Relaxed surfaces of Ag2CdGeTeSe3 (Cm)

Miller indices refer to the conventional cell with roughly a = 8.7 Å, b = 8.5 Å, c = 7.5 Å, beta = 124.5°. A slab's termination, or an adsorbate's site, needn't be the most stable one. Unless it was free, the lattice is the bulk crystal's, which may come from another functional.

A (001) slab (6 Ag, 3 Cd, 3 Ge, 9 Se and 3 Te atoms), relaxed in r2SCAN+rVV10 with the first 14 atoms held:
24
Lattice="5.9706 0 0 -0.1206 5.9694 0 0 0 32.728" pbc="T T F"
Se 2.82 3.087 11.53
Te 0.002 5.849 11.767
Ag 1.429 1.774 13.309
Ag 4.105 4.505 13.309
Se 2.985 0.259 14.807
Se 5.651 2.98 14.807
Cd 1.321 4.557 16.242
Ge 4.402 1.537 16.252
Se 5.777 0.19 17.639
Te 2.959 2.951 17.876
Ag 1.091 1.607 19.419
Ag 4.265 4.846 19.419
Se 2.637 0.082 20.916
Se 5.821 3.331 20.916
Ag 1.481 1.47 8.413
Se 5.887 3.34 8.647
Se 2.947 5.588 8.639
Cd 4.465 1.493 10.074
Ge 1.451 4.449 10.131
Cd 4.275 1.655 22.41
Ge 1.279 4.602 22.352
Se 2.889 3.565 23.778
Te 5.591 5.729 24.044
Ag 1.373 1.725 24.249

A (010) slab (6 Ag, 3 Cd, 3 Ge, 9 Se and 3 Te atoms), relaxed in r2SCAN+rVV10 with the first 10 atoms held:
24
Lattice="7.38 0 0 -2.5956 7.0601 0 0 0 26.5809" pbc="T T F"
Ag 4.732 6.978 11.023
Ag 2.339 3.448 11.379
Se 4.798 4.406 11.386
Cd 3.631 0.127 13.29
Te 6.271 1.109 13.29
Ge -1.32 3.693 13.29
Se 0.908 4.508 13.29
Ag 2.339 3.448 15.202
Se 4.798 4.406 15.195
Ag 4.732 6.978 15.558
Se 2.745 0.916 7.096
Ag 0.487 0.533 7.907
Te 1.528 4.551 8.834
Ge 3.598 0.059 9.044
Se 5.826 1.011 9.173
Cd -0.825 3.486 9.685
Se 2.444 0.817 11.028
Se 2.444 0.817 15.553
Cd -0.825 3.486 16.896
Se 5.826 1.011 17.408
Ge 3.598 0.059 17.537
Te 1.528 4.551 17.747
Ag 0.487 0.533 18.674
Se 2.745 0.916 19.485

A (001) slab (6 Ag, 3 Cd, 3 Ge, 9 Se and 3 Te atoms), relaxed in r2SCAN+rVV10 with the first 12 atoms held:
24
Lattice="5.9706 0 0 -0.1206 5.9694 0 0 0 31.1858" pbc="T T F"
Se 2.82 3.087 11.53
Te 0.002 5.849 11.767
Ag 1.429 1.774 13.309
Ag 4.105 4.505 13.309
Se 2.985 0.259 14.807
Se 5.651 2.98 14.807
Cd 1.321 4.557 16.242
Ge 4.402 1.537 16.252
Se 5.777 0.19 17.639
Te 2.959 2.951 17.876
Ag 1.091 1.607 19.419
Ag 4.265 4.846 19.419
Ag 0.959 0.984 7.536
Ag 4.886 4.991 7.536
Se 0.053 3.034 8.598
Se 2.817 5.855 8.598
Ge 1.457 4.423 10.106
Cd 4.445 1.495 10.167
Se 2.637 0.086 20.874
Se 5.818 3.331 20.874
Ge 1.272 4.605 22.348
Cd 4.221 1.715 22.395
Se 2.598 3.305 23.767
Te 5.911 0.058 23.936

A (111) slab (8 Ag, 4 Cd, 4 Ge, 12 Se and 4 Te atoms), relaxed in r2SCAN+rVV10 with the first 12 atoms held:
32
Lattice="5.9706 0 0 2.893 10.768 0 0 0 27.2267" pbc="T T F"
Se 3.156 0.926 11.336
Ag 7.595 9.589 11.704
Te 5.727 7.607 12.211
Cd 7.366 5.358 12.646
Se 5.822 3.167 12.88
Ag 1.407 1.069 13.253
Se 2.909 9.746 13.974
Ge 4.284 7.85 14.352
Se 3.035 5.842 14.723
Ag 4.582 3.736 15.091
Te 2.713 1.755 15.598
Cd 7.245 10.273 16.033
Se 6.001 10.558 7.313
Se 6.274 6.702 7.582
Ge 7.008 8.77 8.234
Te 5.616 2.567 8.681
Ag 7.14 4.774 9.07
Cd 1.449 0.516 9.281
Se 2.948 8.876 9.565
Ag 4.792 6.829 9.701
Se 3.165 4.922 10.65
Ge 4.419 2.911 10.943
Se 5.836 7.985 16.175
Ag 1.807 6.118 17.046
Se 5.941 3.995 17.312
Ge 1.174 1.952 17.697
Ag 4.091 7.812 17.967
Se 3.056 10.555 18.046
Cd 3.752 4.456 18.791
Ag 4.169 0.832 19.093
Se 2.339 2.338 19.733
Te 2.436 6.695 19.653

A (221) slab (10 Ag, 5 Cd, 5 Ge, 15 Se and 5 Te atoms), relaxed in r2SCAN+rVV10 with the first 8 atoms held:
40
Lattice="5.9706 0 0 -0.064 16.962 0 0 0 23.2885" pbc="T T F"
Ag 1.407 0.901 11.5
Se 5.822 3.031 11.553
Ag 1.625 9.559 11.683
Se 0.078 11.695 11.743
Cd 1.395 5.224 11.762
Te 5.727 7.515 11.785
Ge 1.327 13.737 11.78
Se -0.048 15.671 11.788
Se 5.799 15.897 6.896
Se 0.241 7.589 7.072
Te 5.632 3.204 7.404
Se 5.799 11.345 7.438
Ag 0.678 13.741 7.907
Cd 1.148 0.84 8.017
Ag 1.079 5.388 8.145
Ge 1.013 9.483 8.093
Ag 4.758 7.26 9.203
Ag 4.999 15.886 9.321
Se 2.919 9.349 9.411
Se 3.235 1.036 9.643
Ge 4.349 3.15 9.622
Te 2.783 14.028 9.644
Se 3.114 5.197 9.701
Cd 4.329 11.729 9.695
Se 2.706 13.475 13.723
Cd 4.159 15.657 13.83
Te 2.824 1.233 13.876
Se 3.039 5.283 13.887
Ge 4.211 7.377 13.921
Se 3.056 9.459 13.879
Ag 4.851 3.289 13.989
Ag 4.84 11.652 14.101
Ag 0.872 5.16 15.28
Ge 0.796 1.086 15.374
Cd 0.884 9.624 15.418
Ag 0.728 13.733 15.408
Se 5.521 7.314 15.86
Se 5.699 16.075 16.027
Se 5.936 2.977 16.353
Te 5.607 11.665 16.701
